Relaxed structures: C2/m Al2O3(100) on Fm-3m CaTe(100)

5 cells of Al2O3(100) on 4 of CaTe(100), with [011] along [001]; the film is strained by +1.4% and −2.0% in the plane and +0.2% along its normal. The learned potential PET-MAD placed the film on the substrate, for up to three pairs of terminations. DFT then relaxed up to 6 Å on each side of the interface, with the rest of the substrate held and the rest of the film rigid, and the same atoms of each slab alone.

The interface (80 Al, 24 Ca, 120 O and 24 Te atoms), relaxed in r2SCAN+rVV10:
248
Lattice="4.497 4.497 0 -8.994 8.994 0 0 0 53.76" pbc="T T F"
Te -4.494 4.496 6.823
Te 0.003 4.496 6.823
Te -8.991 8.993 6.823
Te -4.494 8.993 6.823
Ca -2.244 2.248 6.988
Ca -6.741 6.745 6.988
Ca -2.244 6.745 6.988
Ca -6.741 11.242 6.988
Ca -4.49 4.5 10.028
Ca 0.007 4.5 10.028
Ca -8.987 8.997 10.028
Ca -4.49 8.997 10.028
Te -2.246 2.25 10.08
Te 2.251 2.25 10.08
Te -6.743 6.747 10.08
Te -2.246 6.747 10.08
Te 0 0 13.233
Ca -2.248 2.248 13.233
Ca 2.249 2.248 13.233
Te -4.497 4.497 13.233
Te 0 4.497 13.233
Ca -6.746 6.745 13.233
Ca -2.248 6.745 13.233
Te -4.497 8.994 13.233
Ca 0 0 16.413
Te -2.248 2.248 16.413
Te 2.249 2.248 16.413
Ca -4.497 4.497 16.413
Ca 0 4.497 16.413
Te -6.746 6.745 16.413
Te -2.248 6.745 16.413
Ca -4.497 8.994 16.413
Te -0.002 4.489 19.51
Te -4.481 4.512 19.605
Ca -6.739 6.749 19.6
Ca 2.251 6.733 19.588
Ca -2.234 6.763 19.591
Te -4.492 8.999 19.571
Ca -6.763 11.216 19.605
Te -4.51 13.461 19.628
Ca -0.029 4.489 22.541
Te 2.248 6.721 22.742
Ca -4.486 9.002 22.665
Te 2.187 2.208 22.802
Ca -4.405 4.506 22.799
Te -6.717 6.746 22.793
Te -2.195 6.782 22.763
Ca 4.449 4.457 22.868
O 0 8.857 25.794
O -8.663 8.971 25.765
O -0.529 2.691 25.914
O -1.449 5.343 25.917
O 1.806 3.495 25.973
O 0.878 6.145 25.961
O -5.385 7.055 25.964
O -2.364 8.085 25.955
O -6.28 9.733 25.955
O -3.272 10.756 25.952
Al 1.105 1.746 26.099
Al -0.758 7.09 26.126
Al -7.015 7.995 26.117
Al -1.651 9.818 26.144
Al 0.176 4.416 26.228
Al -2.066 2.172 26.701
Al 3.348 3.985 26.716
Al -2.985 4.853 26.692
Al -3.869 7.56 26.764
Al -4.776 10.259 26.771
O -2.525 3.519 27.738
O 2.919 5.337 27.747
O -3.41 6.189 27.755
O -4.303 8.915 27.79
O -5.194 11.642 27.762
O 1.046 1.698 27.942
O 0.135 4.403 28.017
O -0.755 7.112 27.96
O -7.07 8.003 27.95
O -1.634 9.803 27.966
Al 0.638 3.049 28.968
Al -0.274 5.782 28.978
Al -6.569 6.669 28.951
Al -1.171 8.465 28.968
Al -7.464 9.364 28.952
Al -2.589 3.495 29.628
Al 2.808 5.295 29.631
Al -3.495 6.184 29.639
Al -5.285 11.594 29.64
O 2.129 3.565 29.723
O -4.174 4.459 29.735
O 1.229 6.269 29.725
O -5.077 7.162 29.727
Al -4.393 8.888 29.651
O -5.974 9.866 29.722
O -0.856 2.566 29.829
O -1.763 5.273 29.831
O -2.658 7.964 29.83
O -3.554 10.667 29.829
O -4.451 13.368 29.83
O -2.44 3.546 31.591
O 2.957 5.345 31.591
O -3.339 6.245 31.591
O -4.239 8.943 31.591
O -5.138 11.641 31.591
O 0.898 1.653 31.711
O -0.002 4.351 31.711
O -0.901 7.05 31.711
O -7.197 7.949 31.711
O -1.801 9.748 31.711
Al -0.695 2.622 31.766
Al -1.595 5.32 31.766
Al -2.494 8.018 31.766
Al -8.79 8.918 31.766
Al -3.393 10.717 31.766
Al 1.49 4.845 32.507
Al -4.806 5.744 32.507
Al 0.59 7.543 32.507
Al -5.706 8.443 32.507
Al -6.605 11.141 32.507
O 1.989 3.513 33.514
O -4.307 4.412 33.514
O 1.09 6.211 33.514
O -5.206 7.11 33.514
O -6.105 9.809 33.514
O -0.809 2.593 33.624
O -1.709 5.291 33.624
O -2.608 7.989 33.624
O -3.507 10.687 33.624
O -4.407 13.385 33.624
Al -0.311 1.26 34.632
Al -1.21 3.959 34.632
Al -2.11 6.657 34.632
Al -3.009 9.355 34.632
Al -3.909 12.053 34.632
O 1.182 1.752 35.426
Al 1.874 3.481 35.372
O 0.283 4.451 35.426
Al 0.974 6.179 35.372
Al -5.321 7.079 35.372
O -0.617 7.149 35.426
O -6.912 8.048 35.426
Al 0.075 8.878 35.372
Al -6.221 9.777 35.372
O -1.516 9.847 35.426
O -2.677 3.459 35.547
O 2.719 5.258 35.547
O -3.576 6.157 35.547
O -4.476 8.855 35.547
O -5.375 11.554 35.547
O 2.035 3.539 37.305
O -4.261 4.439 37.305
O 1.136 6.237 37.305
O -5.16 7.137 37.305
O -6.059 9.835 37.305
O -0.923 2.545 37.425
O -1.822 5.244 37.425
O -2.722 7.942 37.425
O -3.621 10.64 37.425
O -4.521 13.338 37.425
Al -2.516 3.514 37.48
Al 2.881 5.313 37.48
Al -3.415 6.212 37.48
Al -4.315 8.911 37.48
Al -5.214 11.609 37.48
Al 0.568 3.039 38.221
Al -0.331 5.737 38.221
Al -6.627 6.636 38.221
Al -1.23 8.435 38.221
Al -7.526 9.335 38.221
O 1.068 1.707 39.228
O 0.168 4.405 39.228
O -0.731 7.103 39.228
O -7.027 8.002 39.228
O -1.63 9.801 39.228
O -2.63 3.485 39.338
O 2.767 5.284 39.338
O -3.529 6.183 39.338
O -4.429 8.881 39.338
O -5.328 11.579 39.338
Al -2.132 2.152 40.346
Al 3.265 3.951 40.346
Al -3.031 4.851 40.346
Al -3.93 7.549 40.346
Al -4.83 10.247 40.346
Al 0.953 1.675 41.086
O -0.639 2.645 41.14
Al 0.053 4.373 41.086
O -1.538 5.343 41.14
Al -0.846 7.071 41.086
Al -7.142 7.971 41.086
O -2.437 8.041 41.14
O -8.733 8.94 41.14
Al -1.746 9.77 41.086
O -3.337 10.739 41.14
O 1.798 3.452 41.261
O 0.899 6.15 41.261
O -5.397 7.049 41.261
O -0.001 8.848 41.261
O -6.296 9.748 41.261
O 1.111 1.727 43.013
O 0.211 4.425 43.013
O -0.688 7.123 43.013
O -6.984 8.023 43.013
O -1.588 9.822 43.013
O -2.769 3.43 43.111
O 2.627 5.229 43.111
O -3.669 6.129 43.111
O -4.568 8.827 43.111
O -5.467 11.525 43.111
Al 1.945 3.503 43.216
Al -4.351 4.402 43.216
Al 1.046 6.201 43.216
Al -5.25 7.1 43.216
Al -6.15 9.799 43.216
Al -0.376 1.23 43.877
Al -1.276 3.928 43.877
Al -2.175 6.626 43.877
Al -3.074 9.325 43.877
Al -3.974 12.023 43.877
O -0.79 2.591 44.87
O -1.689 5.289 44.87
O -2.589 7.987 44.87
O -8.885 8.887 44.87
O -3.488 10.686 44.87
O 1.858 3.473 45.096
O 0.959 6.171 45.096
O -5.337 7.071 45.096
O 0.06 8.87 45.096
O -6.236 9.769 45.096
Al 1.423 4.827 46.134
Al -4.873 5.727 46.134
Al 0.524 7.525 46.134
Al -5.772 8.425 46.134
Al -6.672 11.123 46.134
Al -0.817 2.582 46.688
Al -1.716 5.28 46.688
Al -2.615 7.979 46.688
Al -3.515 10.677 46.688
Al -4.414 13.375 46.688
O -2.442 3.539 46.93
O 2.955 5.338 46.93
O -3.341 6.237 46.93
O -4.241 8.935 46.93
O -5.14 11.634 46.93
O 0.802 1.622 46.953
O -0.097 4.321 46.953
O -0.997 7.019 46.953
O -7.293 7.918 46.953
O -1.896 9.717 46.953

The strained slab of C2/m Al2O3(100) alone (80 Al and 120 O atoms), relaxed in r2SCAN+rVV10:
200
Lattice="4.497 4.497 0 -8.994 8.994 0 0 0 34.56" pbc="T T F"
O -0.549 2.673 6.754
O 1.8 3.457 6.779
O -1.448 5.371 6.754
O 0.9 6.154 6.779
O -5.395 7.054 6.779
O -2.347 8.07 6.755
O 0.001 8.852 6.779
O -8.643 8.97 6.755
O -6.295 9.751 6.779
O -3.247 10.767 6.755
Al 1.072 1.715 7.016
Al 0.172 4.412 7.016
Al -0.728 7.111 7.016
Al -7.023 8.01 7.016
Al -1.626 9.809 7.016
Al -2.067 2.167 7.573
Al 3.33 3.966 7.573
Al -2.966 4.865 7.573
Al -3.865 7.563 7.573
Al -4.765 10.262 7.573
O -2.501 3.521 8.609
O 2.896 5.32 8.609
O -3.4 6.219 8.609
O -4.3 8.918 8.609
O -5.199 11.616 8.609
O 1.046 1.706 8.833
O 0.147 4.404 8.833
O -0.752 7.102 8.833
O -7.048 8.002 8.833
O -1.652 9.8 8.833
Al 0.634 3.067 9.828
Al -0.266 5.766 9.828
Al -6.562 6.665 9.828
Al -1.165 8.464 9.828
Al -7.461 9.363 9.828
Al -2.587 3.493 10.489
Al 2.81 5.292 10.489
Al -3.486 6.191 10.489
Al -4.386 8.889 10.489
Al -5.285 11.588 10.489
O 2.129 3.566 10.585
O -4.167 4.465 10.585
O 1.229 6.264 10.585
O -5.067 7.163 10.585
O -5.966 9.862 10.585
O -0.855 2.57 10.686
O -1.755 5.268 10.686
O -2.654 7.966 10.686
O -3.554 10.664 10.686
O -4.453 13.363 10.686
O -2.437 3.544 12.446
O 2.959 5.343 12.446
O -3.336 6.242 12.446
O -4.236 8.941 12.446
O -5.135 11.639 12.446
O 0.901 1.651 12.566
Al -0.692 2.62 12.621
O 0.001 4.349 12.566
Al -1.592 5.318 12.621
O -0.898 7.047 12.566
O -7.194 7.947 12.566
Al -2.491 8.016 12.621
Al -8.787 8.916 12.621
O -1.798 9.746 12.566
Al -3.39 10.714 12.621
Al 1.493 4.843 13.361
Al -4.803 5.742 13.361
Al 0.593 7.541 13.361
Al -5.703 8.44 13.361
Al -6.602 11.139 13.361
O 1.992 3.511 14.369
O -4.304 4.41 14.369
O 1.093 6.209 14.369
O -5.203 7.108 14.369
O -6.103 9.806 14.369
O -0.806 2.59 14.479
O -1.706 5.289 14.479
O -2.605 7.987 14.479
O -3.504 10.685 14.479
O -4.404 13.383 14.479
Al -0.308 1.258 15.487
Al -1.207 3.956 15.487
Al -2.107 6.655 15.487
Al -3.006 9.353 15.487
Al -3.906 12.051 15.487
Al 1.877 3.479 16.227
Al 0.977 6.177 16.227
Al -5.319 7.077 16.227
Al 0.078 8.875 16.227
Al -6.218 9.775 16.227
O 1.185 1.75 16.28
O 0.286 4.448 16.28
O -0.614 7.147 16.28
O -6.91 8.046 16.28
O -1.513 9.845 16.28
O -2.674 3.457 16.401
O 2.722 5.256 16.401
O -3.574 6.155 16.401
O -4.473 8.853 16.401
O -5.372 11.552 16.401
O 2.038 3.537 18.16
O -4.258 4.436 18.16
O 1.139 6.235 18.16
O -5.157 7.135 18.16
O -6.056 9.833 18.16
O -0.92 2.543 18.28
Al -2.513 3.512 18.335
O -1.82 5.241 18.28
Al 2.883 5.311 18.335
Al -3.412 6.21 18.335
O -2.719 7.94 18.28
Al -4.312 8.908 18.335
O -3.618 10.638 18.28
Al -5.211 11.607 18.335
O -4.518 13.336 18.28
Al 0.571 3.037 19.075
Al -0.328 5.735 19.075
Al -6.624 6.634 19.075
Al -1.228 8.433 19.075
Al -7.523 9.332 19.075
O 1.071 1.704 20.083
O 0.171 4.403 20.083
O -0.728 7.101 20.083
O -7.024 8 20.083
O -1.627 9.799 20.083
O -2.627 3.483 20.193
O 2.77 5.281 20.193
O -3.526 6.181 20.193
O -4.426 8.879 20.193
O -5.325 11.577 20.193
Al -2.129 2.15 21.201
Al 3.268 3.949 21.201
Al -3.028 4.848 21.201
Al -3.928 7.547 21.201
Al -4.827 10.245 21.201
Al 0.956 1.673 21.941
Al 0.056 4.371 21.941
Al -0.843 7.069 21.941
Al -7.139 7.969 21.941
Al -1.743 9.768 21.941
O -0.636 2.642 21.994
O -1.535 5.341 21.994
O -2.434 8.039 21.994
O -8.73 8.938 21.994
O -3.334 10.737 21.994
O 1.801 3.45 22.116
O 0.902 6.148 22.116
O -5.394 7.047 22.116
O 0.002 8.846 22.116
O -6.294 9.745 22.116
O 1.113 1.725 23.868
O 0.214 4.423 23.868
O -0.685 7.121 23.868
O -6.981 8.021 23.868
O -1.585 9.819 23.868
O -2.766 3.428 23.965
O 2.63 5.227 23.965
O -3.666 6.126 23.965
O -4.565 8.825 23.965
O -5.465 11.523 23.965
Al 1.948 3.501 24.071
Al -4.348 4.4 24.071
Al 1.048 6.199 24.071
Al -5.247 7.098 24.071
Al -6.147 9.796 24.071
Al -0.373 1.228 24.731
Al -1.273 3.926 24.731
Al -2.172 6.624 24.731
Al -3.071 9.322 24.731
Al -3.971 12.021 24.731
O -0.787 2.589 25.725
O -1.687 5.287 25.725
O -2.586 7.985 25.725
O -8.882 8.885 25.725
O -3.485 10.683 25.725
O 1.861 3.471 25.951
O 0.962 6.169 25.951
O -5.334 7.069 25.951
O 0.063 8.867 25.951
O -6.233 9.767 25.951
Al 1.426 4.825 26.988
Al -4.87 5.724 26.988
Al 0.527 7.523 26.988
Al -5.769 8.423 26.988
Al -6.669 11.121 26.988
Al -0.814 2.58 27.542
Al -1.713 5.278 27.542
Al -2.612 7.976 27.542
Al -3.512 10.675 27.542
Al -4.411 13.373 27.542
O 0.805 1.62 27.808
O -2.439 3.537 27.785
O -0.094 4.318 27.808
O 2.958 5.336 27.785
O -3.338 6.235 27.785
O -0.994 7.017 27.808
O -7.29 7.916 27.808
O -4.238 8.933 27.785
O -1.893 9.715 27.808
O -5.137 11.631 27.785
